Relaxed surfaces of Ti3NbC4 (Pm-3m)

Miller indices refer to the conventional cell with roughly a = 4.4 Å. A slab's termination, or an adsorbate's site, needn't be the most stable one. Unless it was free, the lattice is the bulk crystal's, which may come from another functional.

A (100) slab (12 C, 3 Nb and 9 Ti atoms), relaxed in r2SCAN with the first 8 atoms held:
24
Lattice="4.3712 0 0 0 4.3712 0 0 0 25.7081" pbc="T T F"
Nb 0 0 11.761
C 2.186 0 11.761
C 0 2.186 11.761
Ti 2.186 2.186 11.761
C 0 0 13.947
Ti 2.186 0 13.947
Ti 0 2.186 13.947
C 2.186 2.186 13.947
C 2.186 0 7.363
C 0 2.186 7.363
Nb 0 0 7.495
Ti 2.186 2.186 7.506
C 0 0 9.534
Ti 2.186 0 9.619
Ti 0 2.186 9.619
C 2.186 2.186 9.562
Nb 0 0 16.105
C 2.186 0 16.15
C 0 2.186 16.15
Ti 2.186 2.186 16.106
Ti 2.186 0 18.228
Ti 0 2.186 18.228
C 0 0 18.334
C 2.186 2.186 18.315
